Relaxed structures from a DFT study of these cases:
- Ge2H6 adsorbed on Si0.5Ge0.5(100)-(2×1), with one Cl on each dimer atom
- the reaction Cl* + Ge2H6 → H* + GeH2(GeH3)Cl on Si0.5Ge0.5(100)-(2×1), with one Cl on each dimer atom
- the reaction Ge2H6 → GeH2(GeH3)* + H* on Si0.5Ge0.5(100)-(2×1), with one Cl on each dimer atom

They can include metastable forms and reference structures, such as a clean host or a free molecule. Learned potentials proposed many of the starting structures, and made any amorphous part.

A slab (Cl8Ge30H22Si28), relaxed in r2SCAN+rVV10 with the first 32 atoms held:
88
Lattice="11.0667 0 0 0 11.0667 0 0 0 30" pbc="T T F"
H 3.596 0.844 6.008
H 9.13 0.837 6.006
H 4.704 1.918 6.013
H 10.255 1.961 6.027
H 0.814 3.578 6.035
H 6.37 3.603 6.013
H 1.926 4.693 6.019
H 7.489 4.716 6.039
H 9.122 6.337 6.039
H 3.593 6.368 6
H 4.722 7.494 6.027
H 10.248 7.492 6.04
H 0.82 9.111 6.042
H 6.348 9.117 6.04
H 1.931 10.231 6.012
H 7.464 10.232 6.009
Ge 2.767 0 6.954
Ge 8.3 0 6.954
Si 0 2.767 6.954
Ge 5.533 2.767 6.954
Ge 2.767 5.533 6.954
Si 8.3 5.533 6.954
Si 0 8.3 6.954
Si 5.533 8.3 6.954
Si 1.383 1.383 8.337
Ge 6.917 1.383 8.337
Si 4.15 4.15 8.337
Ge 9.683 4.15 8.337
Si 1.383 6.917 8.337
Si 6.917 6.917 8.337
Ge 4.15 9.683 8.337
Ge 9.683 9.683 8.337
Si 2.725 2.805 9.668
Si 0.047 5.514 9.697
Ge 5.536 5.533 9.717
Ge 2.753 8.28 9.735
Si 8.258 8.301 9.682
Si 5.546 11.048 9.709
Ge 0.002 0.043 9.757
Ge 8.331 2.743 9.779
Ge 4.115 1.382 10.985
Ge 9.66 6.897 10.987
Si 1.366 4.127 11.12
Si 6.937 4.162 11.06
Si 1.401 9.701 11.06
Si 9.715 1.401 11.215
Ge 4.162 6.923 11.209
Ge 6.903 9.665 11.156
Ge 5.537 2.774 12.367
Si 8.281 5.538 12.372
Ge 11.054 8.321 12.366
Si 2.772 11.056 12.375
Si 0.034 2.768 12.564
Ge 2.728 5.492 12.591
Si 5.536 8.307 12.629
Ge 8.336 11.062 12.611
Si 1.436 1.298 13.819
Si 6.968 6.844 13.84
Ge 6.832 1.416 13.926
Ge 4.218 4.098 13.932
Ge 9.654 4.229 13.862
Ge 1.295 6.965 13.921
Si 9.771 9.629 13.891
Si 4.104 9.768 13.85
Si 5.017 0.446 15.131
Ge 3.27 2.181 15.113
Ge 7.76 3.327 15.131
Si 6.037 5.095 15.121
Si 10.547 6.038 15.149
Ge 8.809 7.78 15.079
Ge 2.245 8.883 15.096
Si 0.479 10.612 15.07
Cl 11.04 0.092 16.979
Cl 5.548 5.628 17.035
Cl 5.509 11.004 17.05
Cl 2.714 2.686 17.14
Cl 11.002 5.546 17.08
Cl 8.218 8.315 17.091
Cl 2.743 8.414 17.148
Cl 8.27 2.845 17.175
H 8.504 0.199 18.866
H 10.876 8.276 19.005
H 7.454 9.37 20.054
Ge 8.604 10.372 20.096
Ge 10.715 9.23 20.18
H 0.795 10.235 20.152
H 8.438 0.175 21.338
H 10.807 8.431 21.476

A slab (Cl8Ge30H22Si28), relaxed in r2SCAN+rVV10 with the first 32 atoms held:
88
Lattice="11.0667 0 0 0 11.0667 0 0 0 30" pbc="T T F"
H 3.596 0.844 6.008
H 9.13 0.837 6.006
H 4.704 1.918 6.013
H 10.255 1.961 6.027
H 0.814 3.578 6.035
H 6.37 3.603 6.013
H 1.926 4.693 6.019
H 7.489 4.716 6.039
H 9.122 6.337 6.039
H 3.593 6.368 6
H 4.722 7.494 6.027
H 10.248 7.492 6.04
H 0.82 9.111 6.042
H 6.348 9.117 6.04
H 1.931 10.231 6.012
H 7.464 10.232 6.009
Ge 2.767 0 6.954
Ge 8.3 0 6.954
Si 0 2.767 6.954
Ge 5.533 2.767 6.954
Ge 2.767 5.533 6.954
Si 8.3 5.533 6.954
Si 0 8.3 6.954
Si 5.533 8.3 6.954
Si 1.383 1.383 8.337
Ge 6.917 1.383 8.337
Si 4.15 4.15 8.337
Ge 9.683 4.15 8.337
Si 1.383 6.917 8.337
Si 6.917 6.917 8.337
Ge 4.15 9.683 8.337
Ge 9.683 9.683 8.337
Si 2.725 2.805 9.668
Si 0.047 5.513 9.697
Ge 5.536 5.533 9.717
Ge 2.753 8.28 9.734
Si 8.259 8.301 9.682
Si 5.546 11.048 9.709
Ge 0.001 0.044 9.757
Ge 8.331 2.743 9.779
Ge 4.114 1.382 10.986
Ge 9.66 6.897 10.987
Si 1.365 4.126 11.121
Si 6.937 4.163 11.062
Si 1.402 9.702 11.058
Si 9.715 1.402 11.215
Ge 4.162 6.922 11.208
Ge 6.904 9.665 11.156
Ge 5.537 2.772 12.367
Si 8.281 5.54 12.374
Ge 11.058 8.32 12.363
Si 2.769 11.056 12.376
Si 0.034 2.767 12.567
Ge 2.727 5.492 12.59
Si 5.535 8.308 12.628
Ge 8.336 11.063 12.611
Si 1.434 1.296 13.825
Si 6.965 6.846 13.842
Si 4.102 9.768 13.848
Ge 6.832 1.414 13.928
Ge 4.217 4.097 13.931
Ge 9.652 4.229 13.865
Ge 1.294 6.963 13.922
Si 9.775 9.631 13.885
Si 5.015 0.443 15.131
Ge 3.27 2.181 15.113
Ge 7.758 3.326 15.134
Si 6.034 5.095 15.119
Ge 8.812 7.784 15.072
Ge 2.247 8.879 15.096
Si 0.479 10.607 15.079
Si 10.544 6.039 15.151
Cl 11.043 0.069 16.992
Cl 5.547 5.637 17.031
Cl 2.715 2.69 17.14
Cl 10.985 5.56 17.089
Cl 2.76 8.397 17.141
Cl 8.259 8.362 17.085
Cl 5.499 10.992 17.05
Cl 8.263 2.851 17.181
H 5.445 8.055 19.002
H 7.845 5.507 19.294
H 7.043 9.694 19.92
H 9.479 7.211 20.025
Ge 6.407 8.326 20.154
Ge 8.102 6.621 20.3
H 5.6 8.391 21.446
H 8.109 6.016 21.7

A slab (Cl8Ge30H22Si28), relaxed in r2SCAN+rVV10 with the first 32 atoms held:
88
Lattice="11.0667 0 0 0 11.0667 0 0 0 30" pbc="T T F"
H 3.596 0.844 6.008
H 9.13 0.837 6.006
H 4.704 1.918 6.013
H 10.255 1.961 6.027
H 0.814 3.578 6.035
H 6.37 3.603 6.013
H 1.926 4.693 6.019
H 7.489 4.716 6.039
H 9.122 6.337 6.039
H 3.593 6.368 6
H 4.722 7.494 6.027
H 10.248 7.492 6.04
H 0.82 9.111 6.042
H 6.348 9.117 6.04
H 1.931 10.231 6.012
H 7.464 10.232 6.009
Ge 2.767 0 6.954
Ge 8.3 0 6.954
Si 0 2.767 6.954
Ge 5.533 2.767 6.954
Ge 2.767 5.533 6.954
Si 8.3 5.533 6.954
Si 0 8.3 6.954
Si 5.533 8.3 6.954
Si 1.383 1.383 8.337
Ge 6.917 1.383 8.337
Si 4.15 4.15 8.337
Ge 9.683 4.15 8.337
Si 1.383 6.917 8.337
Si 6.917 6.917 8.337
Ge 4.15 9.683 8.337
Ge 9.683 9.683 8.337
Si 2.725 2.805 9.668
Si 0.047 5.514 9.696
Ge 5.537 5.533 9.718
Ge 2.753 8.28 9.734
Si 8.258 8.302 9.682
Si 5.546 11.048 9.709
Ge 0.001 0.044 9.757
Ge 8.33 2.743 9.779
Ge 4.114 1.382 10.986
Ge 9.66 6.897 10.986
Si 1.365 4.126 11.12
Si 6.937 4.163 11.062
Si 1.4 9.7 11.057
Si 9.713 1.4 11.216
Ge 4.163 6.923 11.208
Ge 6.904 9.666 11.156
Ge 5.537 2.773 12.368
Si 8.283 5.54 12.374
Ge 11.053 8.321 12.364
Si 2.769 11.053 12.372
Si 0.032 2.767 12.563
Ge 2.727 5.493 12.588
Si 5.537 8.309 12.629
Ge 8.336 11.061 12.615
Si 1.432 1.294 13.815
Si 6.972 6.848 13.843
Si 4.103 9.769 13.848
Ge 6.831 1.416 13.931
Ge 4.217 4.101 13.93
Ge 9.655 4.229 13.864
Ge 1.294 6.965 13.917
Si 9.772 9.627 13.894
Si 5.009 0.449 15.13
Ge 3.262 2.184 15.1
Ge 7.76 3.328 15.134
Si 6.038 5.098 15.115
Ge 8.814 7.778 15.09
Ge 2.247 8.88 15.093
Si 0.479 10.609 15.077
Si 10.552 6.035 15.152
Cl 11.043 0.07 16.99
Cl 5.553 5.647 17.027
Cl 2.659 2.69 17.116
Cl 11.025 5.54 17.078
Cl 8.254 8.319 17.107
Cl 2.751 8.392 17.138
Cl 5.484 11.011 17.055
Cl 8.268 2.861 17.182
H 2.993 5.732 18.877
H 5.321 2.715 18.957
H 1.891 3.837 20.018
Ge 3.065 4.81 20.089
Ge 5.15 3.621 20.168
H 6.316 4.604 20.21
H 2.906 5.658 21.348
H 5.197 2.765 21.43

A slab (Cl8Ge30H22Si28), relaxed in r2SCAN+rVV10 with the first 32 atoms held:
88
Lattice="11.0667 0 0 0 11.0667 0 0 0 30" pbc="T T F"
H 3.596 0.844 6.008
H 9.13 0.837 6.006
H 4.704 1.918 6.013
H 10.255 1.961 6.027
H 0.814 3.578 6.035
H 6.37 3.603 6.013
H 1.926 4.693 6.019
H 7.489 4.716 6.039
H 9.122 6.337 6.039
H 3.593 6.368 6
H 4.722 7.494 6.027
H 10.248 7.492 6.04
H 0.82 9.111 6.042
H 6.348 9.117 6.04
H 1.931 10.231 6.012
H 7.464 10.232 6.009
Ge 2.767 0 6.954
Ge 8.3 0 6.954
Si 0 2.767 6.954
Ge 5.533 2.767 6.954
Ge 2.767 5.533 6.954
Si 8.3 5.533 6.954
Si 0 8.3 6.954
Si 5.533 8.3 6.954
Si 1.383 1.383 8.337
Ge 6.917 1.383 8.337
Si 4.15 4.15 8.337
Ge 9.683 4.15 8.337
Si 1.383 6.917 8.337
Si 6.917 6.917 8.337
Ge 4.15 9.683 8.337
Ge 9.683 9.683 8.337
Si 2.725 2.804 9.667
Si 0.047 5.514 9.697
Ge 5.536 5.533 9.717
Ge 2.752 8.281 9.736
Si 8.258 8.302 9.681
Si 5.546 11.047 9.709
Ge 0.002 0.043 9.757
Ge 8.332 2.743 9.78
Ge 4.112 1.382 10.985
Ge 9.661 6.899 10.986
Si 1.366 4.126 11.12
Si 6.937 4.164 11.06
Si 1.4 9.701 11.062
Si 9.715 1.399 11.216
Ge 4.163 6.923 11.209
Ge 6.905 9.664 11.156
Ge 5.536 2.773 12.363
Si 8.281 5.542 12.371
Ge 11.053 8.321 12.368
Si 2.77 11.056 12.377
Si 0.035 2.766 12.564
Ge 2.728 5.492 12.589
Si 5.537 8.307 12.63
Ge 8.338 11.059 12.613
Si 1.434 1.297 13.825
Si 6.971 6.846 13.844
Ge 6.83 1.415 13.92
Ge 4.219 4.097 13.929
Ge 9.654 4.23 13.856
Ge 1.295 6.962 13.92
Si 9.771 9.627 13.899
Si 4.105 9.769 13.85
Si 5.016 0.448 15.131
Ge 3.269 2.183 15.112
Ge 7.763 3.323 15.122
Si 6.038 5.094 15.117
Si 10.549 6.033 15.148
Ge 8.812 7.777 15.092
Ge 2.25 8.878 15.095
Si 0.481 10.607 15.08
Cl 11.055 0.063 16.998
Cl 5.537 5.642 17.025
Cl 2.714 2.692 17.139
Cl 11.008 5.531 17.076
Cl 8.253 8.303 17.114
Cl 2.759 8.396 17.141
Cl 5.507 11.016 17.053
Cl 8.304 2.813 17.153
H 5.394 2.993 18.99
H 8.341 5.443 19.09
H 7.303 2.036 20.241
Ge 6.272 3.16 20.223
Ge 7.363 5.299 20.249
H 6.334 6.421 20.154
H 5.395 3.022 21.465
H 8.13 5.466 21.557

A slab (Cl8Ge30H22Si28), relaxed in r2SCAN+rVV10 with the first 32 atoms held:
88
Lattice="11.0667 0 0 0 11.0667 0 0 0 30" pbc="T T F"
H 3.596 0.844 6.008
H 9.13 0.837 6.006
H 4.704 1.918 6.013
H 10.255 1.961 6.027
H 0.814 3.578 6.035
H 6.37 3.603 6.013
H 1.926 4.693 6.019
H 7.489 4.716 6.039
H 9.122 6.337 6.039
H 3.593 6.368 6
H 4.722 7.494 6.027
H 10.248 7.492 6.04
H 0.82 9.111 6.042
H 6.348 9.117 6.04
H 1.931 10.231 6.012
H 7.464 10.232 6.009
Ge 2.767 0 6.954
Ge 8.3 0 6.954
Si 0 2.767 6.954
Ge 5.533 2.767 6.954
Ge 2.767 5.533 6.954
Si 8.3 5.533 6.954
Si 0 8.3 6.954
Si 5.533 8.3 6.954
Si 1.383 1.383 8.337
Ge 6.917 1.383 8.337
Si 4.15 4.15 8.337
Ge 9.683 4.15 8.337
Si 1.383 6.917 8.337
Si 6.917 6.917 8.337
Ge 4.15 9.683 8.337
Ge 9.683 9.683 8.337
Si 2.724 2.808 9.669
Si 0.046 5.514 9.696
Ge 5.535 5.534 9.715
Ge 2.754 8.279 9.736
Si 8.257 8.301 9.685
Si 5.546 11.048 9.708
Ge 0.004 0.041 9.754
Ge 8.332 2.743 9.779
Ge 4.111 1.38 10.982
Ge 9.663 6.897 10.988
Si 1.368 4.135 11.125
Si 6.937 4.165 11.056
Si 1.398 9.698 11.06
Si 9.719 1.398 11.21
Ge 4.163 6.921 11.211
Ge 6.897 9.662 11.159
Ge 5.536 2.774 12.357
Si 8.278 5.541 12.371
Ge 11.061 8.312 12.37
Si 2.77 11.053 12.37
Si 0.039 2.764 12.558
Ge 2.724 5.507 12.605
Si 5.525 8.308 12.64
Ge 8.344 11.054 12.602
Si 1.437 1.293 13.814
Ge 9.659 4.228 13.849
Si 6.969 6.847 13.848
Ge 6.842 1.414 13.905
Ge 4.219 4.097 13.928
Si 9.777 9.623 13.887
Si 4.065 9.753 13.858
Ge 1.317 7.004 13.952
Si 5.023 0.436 15.089
Ge 3.278 2.172 15.099
Ge 7.772 3.316 15.119
Si 6.05 5.079 15.109
Si 10.56 6.032 15.132
Ge 8.82 7.774 15.085
Si 0.497 10.592 15.056
Ge 2.268 8.885 15.213
Cl 10.993 0.111 16.95
Cl 5.58 5.575 17.046
Cl 5.539 10.968 17.007
Cl 2.739 2.647 17.145
Cl 11.008 5.492 17.06
Cl 8.279 8.296 17.119
Cl 8.261 2.836 17.17
Ge 2.655 8.639 17.601
H 3.925 7.853 17.87
H 2.776 10.06 18.134
H 1.433 7.959 18.197
H 3.078 1 19.875
H 5.045 10.511 20.12
Ge 3.748 11.011 20.737
H 2.808 9.861 21.064
Cl 4.265 0.884 22.606

A slab (Cl7Ge28H17Si28), relaxed in r2SCAN+rVV10 with the first 32 atoms held:
80
Lattice="11.0667 0 0 0 11.0667 0 0 0 30" pbc="T T F"
H 3.596 0.844 6.008
H 9.13 0.837 6.005
H 4.705 1.918 6.013
H 10.255 1.961 6.027
H 0.814 3.578 6.035
H 6.37 3.603 6.013
H 1.926 4.693 6.019
H 7.489 4.716 6.039
H 9.122 6.337 6.039
H 3.593 6.367 6
H 4.722 7.495 6.027
H 10.248 7.492 6.04
H 0.82 9.111 6.042
H 6.348 9.117 6.04
H 1.931 10.231 6.012
H 7.464 10.232 6.009
Ge 2.767 0 6.954
Ge 8.3 0 6.954
Si 0 2.767 6.954
Ge 5.533 2.767 6.954
Ge 2.767 5.533 6.954
Si 8.3 5.533 6.954
Si 0 8.3 6.954
Si 5.533 8.3 6.954
Si 1.383 1.383 8.337
Ge 6.917 1.383 8.337
Si 4.15 4.15 8.337
Ge 9.683 4.15 8.337
Si 1.383 6.917 8.337
Si 6.917 6.917 8.337
Ge 4.15 9.683 8.337
Ge 9.683 9.683 8.337
Si 2.727 2.804 9.669
Si 0.047 5.514 9.696
Ge 5.535 5.533 9.718
Ge 2.754 8.28 9.735
Si 8.258 8.302 9.681
Si 5.546 11.048 9.71
Ge 0.002 0.045 9.757
Ge 8.331 2.742 9.78
Ge 4.116 1.382 10.989
Ge 9.66 6.9 10.984
Si 1.366 4.125 11.119
Si 6.935 4.162 11.06
Si 1.401 9.702 11.058
Si 9.713 1.399 11.218
Ge 4.162 6.923 11.212
Ge 6.905 9.665 11.156
Ge 5.541 2.772 12.371
Si 8.28 5.541 12.366
Ge 11.057 8.32 12.362
Si 2.77 11.054 12.375
Si 0.033 2.768 12.563
Ge 2.723 5.493 12.591
Si 5.541 8.307 12.631
Ge 8.337 11.057 12.617
Si 1.432 1.295 13.818
Si 6.975 6.845 13.845
Ge 6.836 1.413 13.936
Ge 4.218 4.099 13.93
Ge 9.655 4.24 13.852
Ge 1.281 6.958 13.92
Si 9.775 9.62 13.895
Si 4.104 9.765 13.85
Si 5.01 0.447 15.131
Ge 3.264 2.184 15.105
Ge 7.77 3.334 15.123
Si 6.038 5.094 15.117
Ge 8.824 7.765 15.093
Ge 2.244 8.872 15.086
Si 0.482 10.607 15.073
Si 10.548 6.025 15.166
H 10.871 5.648 16.567
Cl 11.053 0.074 16.988
Cl 5.559 5.628 17.034
Cl 2.698 2.696 17.13
Cl 8.239 8.335 17.101
Cl 2.723 8.366 17.137
Cl 5.484 11.007 17.056
Cl 8.336 2.926 17.172

A slab (Cl8Ge30H22Si28), relaxed in r2SCAN+rVV10 with the first 32 atoms held:
88
Lattice="11.0667 0 0 0 11.0667 0 0 0 30" pbc="T T F"
H 3.596 0.844 6.008
H 9.13 0.837 6.006
H 4.704 1.918 6.013
H 10.255 1.961 6.027
H 0.814 3.578 6.035
H 6.37 3.603 6.013
H 1.926 4.693 6.019
H 7.489 4.716 6.039
H 9.122 6.337 6.039
H 3.593 6.368 6
H 4.722 7.494 6.027
H 10.248 7.492 6.04
H 0.82 9.111 6.042
H 6.348 9.117 6.04
H 1.931 10.231 6.012
H 7.464 10.232 6.009
Ge 2.767 0 6.954
Ge 8.3 0 6.954
Si 0 2.767 6.954
Ge 5.533 2.767 6.954
Ge 2.767 5.533 6.954
Si 8.3 5.533 6.954
Si 0 8.3 6.954
Si 5.533 8.3 6.954
Si 1.383 1.383 8.337
Ge 6.917 1.383 8.337
Si 4.15 4.15 8.337
Ge 9.683 4.15 8.337
Si 1.383 6.917 8.337
Si 6.917 6.917 8.337
Ge 4.15 9.683 8.337
Ge 9.683 9.683 8.337
Si 2.742 2.804 9.666
Si 0.04 5.521 9.691
Ge 5.536 5.534 9.726
Ge 2.759 8.275 9.737
Si 8.255 8.29 9.68
Si 5.536 11.059 9.714
Ge 0.002 0.042 9.751
Ge 8.326 2.744 9.778
Ge 4.136 1.412 11.025
Ge 9.646 6.884 11.001
Si 1.405 9.704 11.049
Si 1.392 4.153 11.085
Si 6.935 4.158 11.074
Ge 6.866 9.63 11.131
Si 9.71 1.398 11.202
Ge 4.167 6.923 11.226
Ge 11.053 8.32 12.347
Ge 5.55 2.819 12.449
Si 8.275 5.511 12.405
Si 2.777 11.056 12.368
Si 0.081 2.78 12.488
Ge 8.305 11.018 12.541
Ge 2.728 5.498 12.606
Si 5.534 8.293 12.671
Si 1.44 1.329 13.768
Ge 9.765 4.23 13.806
Si 9.736 9.625 13.835
Ge 6.831 1.323 13.905
Si 6.975 6.804 13.892
Ge 1.307 7.011 13.925
Si 4.064 9.766 13.879
Ge 4.224 4.166 14.014
Si 0.381 10.697 14.988
Si 4.985 0.443 15.144
Ge 3.246 2.198 15.108
Ge 8.114 3.003 15.075
Si 10.583 6.05 15.137
Ge 8.825 7.778 15.076
Ge 2.122 9.001 15.108
H 7.046 4.13 15.242
Si 5.619 5.574 15.411
Cl 4.522 7.263 16.017
Cl 10.872 0.139 16.88
Cl 0.048 5.528 17.045
Cl 2.548 2.554 17.13
Cl 8.694 2.617 17.117
Cl 8.237 8.313 17.096
Cl 5.469 10.992 17.066
Cl 2.221 8.839 17.279
H 5.766 3.081 17.402
Ge 5.698 4.596 17.601
H 4.291 4.956 18.08
H 8.697 5.505 18.623
Ge 7.303 5.396 19.204
H 6.832 6.747 19.722
H 7.292 4.38 20.343

A slab (Cl8Ge30H22Si28), relaxed in r2SCAN+rVV10 with the first 32 atoms held:
88
Lattice="11.0667 0 0 0 11.0667 0 0 0 30" pbc="T T F"
H 3.596 0.844 6.008
H 9.13 0.837 6.005
H 4.705 1.918 6.013
H 10.255 1.961 6.027
H 0.814 3.578 6.035
H 6.37 3.603 6.013
H 1.926 4.693 6.019
H 7.489 4.716 6.039
H 9.122 6.337 6.039
H 3.593 6.367 6
H 4.722 7.495 6.027
H 10.248 7.492 6.04
H 0.82 9.111 6.042
H 6.348 9.117 6.04
H 1.931 10.231 6.012
H 7.464 10.232 6.009
Ge 2.767 0 6.954
Ge 8.3 0 6.954
Si 0 2.767 6.954
Ge 5.533 2.767 6.954
Ge 2.767 5.533 6.954
Si 8.3 5.533 6.954
Si 0 8.3 6.954
Si 5.533 8.3 6.954
Si 1.383 1.383 8.337
Ge 6.917 1.383 8.337
Si 4.15 4.15 8.337
Ge 9.683 4.15 8.337
Si 1.383 6.917 8.337
Si 6.917 6.917 8.337
Ge 4.15 9.683 8.337
Ge 9.683 9.683 8.337
Si 2.725 2.805 9.668
Si 0.047 5.513 9.697
Ge 5.537 5.532 9.718
Ge 2.753 8.28 9.735
Si 8.258 8.301 9.681
Si 5.546 11.048 9.71
Ge 0.001 0.044 9.757
Ge 8.331 2.744 9.78
Ge 4.115 1.384 10.986
Ge 9.659 6.896 10.986
Si 1.366 4.126 11.12
Si 6.938 4.164 11.063
Si 1.4 9.702 11.058
Si 9.714 1.401 11.216
Ge 4.164 6.923 11.209
Ge 6.905 9.665 11.156
Ge 5.538 2.773 12.369
Si 8.281 5.541 12.377
Ge 11.052 8.321 12.362
Si 2.77 11.058 12.372
Si 0.033 2.767 12.565
Ge 2.729 5.491 12.589
Si 5.538 8.307 12.63
Ge 8.336 11.061 12.614
Si 1.435 1.297 13.82
Si 6.969 6.847 13.85
Si 4.104 9.77 13.843
Ge 6.832 1.414 13.93
Ge 4.219 4.099 13.933
Ge 9.654 4.229 13.864
Ge 1.292 6.962 13.913
Si 9.773 9.626 13.892
Si 5.01 0.446 15.132
Ge 3.267 2.184 15.111
Ge 7.761 3.325 15.133
Si 6.038 5.094 15.126
Si 10.549 6.037 15.15
Ge 8.813 7.781 15.092
Ge 2.249 8.877 15.084
Si 0.481 10.608 15.073
Cl 11.038 0.084 16.982
Cl 5.562 5.622 17.045
Cl 2.709 2.696 17.136
Cl 11.015 5.542 17.077
Cl 8.262 8.328 17.111
Cl 2.782 8.365 17.118
Cl 5.479 11 17.055
Cl 8.272 2.844 17.178
H 0.075 8.246 18.991
H 2.537 0.128 19.063
H 10.129 10.25 20.03
Ge 0.17 9.209 20.168
H 3.43 9.231 20.276
Ge 2.319 10.276 20.258
H 2.424 0.039 21.535
H 10.997 8.429 21.457

A slab (Cl8Ge30H22Si28), relaxed in r2SCAN+rVV10 with the first 32 atoms held:
88
Lattice="11.0667 0 0 0 11.0667 0 0 0 30" pbc="T T F"
H 3.596 0.844 6.008
H 9.13 0.837 6.006
H 4.704 1.918 6.013
H 10.255 1.961 6.027
H 0.814 3.578 6.035
H 6.37 3.603 6.013
H 1.926 4.693 6.019
H 7.489 4.716 6.039
H 9.122 6.337 6.039
H 3.593 6.368 6
H 4.722 7.494 6.027
H 10.248 7.492 6.04
H 0.82 9.111 6.042
H 6.348 9.117 6.04
H 1.931 10.231 6.012
H 7.464 10.232 6.009
Ge 2.767 0 6.954
Ge 8.3 0 6.954
Si 0 2.767 6.954
Ge 5.533 2.767 6.954
Ge 2.767 5.533 6.954
Si 8.3 5.533 6.954
Si 0 8.3 6.954
Si 5.533 8.3 6.954
Si 1.383 1.383 8.337
Ge 6.917 1.383 8.337
Si 4.15 4.15 8.337
Ge 9.683 4.15 8.337
Si 1.383 6.917 8.337
Si 6.917 6.917 8.337
Ge 4.15 9.683 8.337
Ge 9.683 9.683 8.337
Si 2.725 2.807 9.671
Si 0.046 5.513 9.695
Ge 5.536 5.535 9.715
Ge 2.754 8.279 9.736
Si 8.255 8.302 9.684
Si 5.545 11.048 9.709
Ge 0.004 0.041 9.754
Ge 8.33 2.743 9.779
Ge 4.111 1.377 10.988
Ge 9.659 6.898 10.983
Si 1.369 4.134 11.122
Si 6.936 4.165 11.058
Si 1.399 9.699 11.059
Si 9.718 1.398 11.208
Ge 4.167 6.923 11.211
Ge 6.895 9.661 11.161
Ge 5.534 2.777 12.361
Si 8.28 5.542 12.37
Ge 11.054 8.316 12.359
Si 2.773 11.046 12.38
Si 0.04 2.762 12.554
Ge 2.726 5.508 12.6
Si 5.524 8.309 12.647
Ge 8.343 11.053 12.603
Si 1.438 1.295 13.813
Ge 9.659 4.223 13.845
Ge 6.841 1.414 13.905
Ge 4.219 4.103 13.932
Si 6.975 6.85 13.852
Ge 1.313 7.008 13.93
Si 9.781 9.624 13.886
Si 4.066 9.747 13.881
Si 5.02 0.443 15.098
Ge 3.275 2.18 15.104
Ge 7.775 3.312 15.12
Si 6.056 5.079 15.109
Si 10.567 6.028 15.117
Ge 8.832 7.774 15.087
Si 0.497 10.599 15.057
Ge 2.252 8.877 15.215
Cl 11.001 0.137 16.947
Cl 11.03 5.484 17.041
Cl 5.61 5.587 17.049
Cl 5.533 11.004 17.024
Cl 8.344 8.285 17.136
Cl 2.744 2.656 17.151
Cl 8.268 2.836 17.17
Ge 2.423 8.395 17.594
H 3.159 7.082 17.798
H 0.986 8.297 18.084
H 3.14 9.543 18.292
H 5.66 8.204 18.555
Ge 5.641 8.608 20.017
H 5.514 10.113 20.19
H 4.579 7.852 20.801
Cl 7.555 8.031 20.826

A slab (Cl8Ge30H22Si28), relaxed in r2SCAN+rVV10 with the first 32 atoms held:
88
Lattice="11.0667 0 0 0 11.0667 0 0 0 30" pbc="T T F"
H 3.596 0.844 6.008
H 9.13 0.837 6.006
H 4.704 1.918 6.013
H 10.255 1.961 6.027
H 0.814 3.578 6.035
H 6.37 3.603 6.013
H 1.926 4.693 6.019
H 7.489 4.716 6.039
H 9.122 6.337 6.039
H 3.593 6.368 6
H 4.722 7.494 6.027
H 10.248 7.492 6.04
H 0.82 9.111 6.042
H 6.348 9.117 6.04
H 1.931 10.231 6.012
H 7.464 10.232 6.009
Ge 2.767 0 6.954
Ge 8.3 0 6.954
Si 0 2.767 6.954
Ge 5.533 2.767 6.954
Ge 2.767 5.533 6.954
Si 8.3 5.533 6.954
Si 0 8.3 6.954
Si 5.533 8.3 6.954
Si 1.383 1.383 8.337
Ge 6.917 1.383 8.337
Si 4.15 4.15 8.337
Ge 9.683 4.15 8.337
Si 1.383 6.917 8.337
Si 6.917 6.917 8.337
Ge 4.15 9.683 8.337
Ge 9.683 9.683 8.337
Si 2.724 2.808 9.669
Si 0.046 5.513 9.697
Ge 5.534 5.536 9.716
Ge 2.753 8.281 9.735
Si 8.258 8.301 9.685
Si 5.547 11.047 9.708
Ge 0.004 0.04 9.755
Ge 8.332 2.743 9.778
Ge 4.11 1.379 10.98
Ge 9.663 6.898 10.99
Si 1.368 4.133 11.125
Si 6.936 4.165 11.054
Si 1.399 9.699 11.061
Si 9.718 1.399 11.21
Ge 4.162 6.923 11.21
Ge 6.899 9.661 11.16
Ge 5.537 2.771 12.353
Si 8.276 5.54 12.369
Ge 11.064 8.311 12.372
Si 2.771 11.054 12.371
Si 0.039 2.761 12.559
Ge 2.721 5.509 12.602
Si 5.522 8.313 12.639
Ge 8.347 11.053 12.604
Si 1.433 1.286 13.817
Ge 9.66 4.229 13.847
Si 6.962 6.846 13.844
Ge 6.84 1.411 13.904
Ge 4.217 4.097 13.916
Si 9.785 9.627 13.89
Si 4.061 9.753 13.86
Ge 1.323 7.008 13.956
Si 5.014 0.446 15.089
Ge 3.27 2.18 15.092
Ge 7.773 3.314 15.112
Si 6.046 5.071 15.101
Si 10.558 6.035 15.13
Ge 8.816 7.775 15.069
Si 0.51 10.579 15.072
Ge 2.284 8.874 15.232
Cl 10.997 0.105 16.96
Cl 5.563 5.535 17.045
Cl 5.508 11.039 17.03
Cl 2.73 2.665 17.134
Cl 10.969 5.508 17.07
Cl 8.244 8.306 17.101
Cl 8.262 2.839 17.166
H 4.378 8.153 17.57
Ge 2.902 8.505 17.568
H 2.05 7.371 18.106
H 2.639 9.815 18.288
H 6.326 9.343 19.47
H 6.541 6.834 19.643
Ge 6.178 8.121 20.358
Cl 4.07 7.978 20.841
H 6.904 8.276 21.682
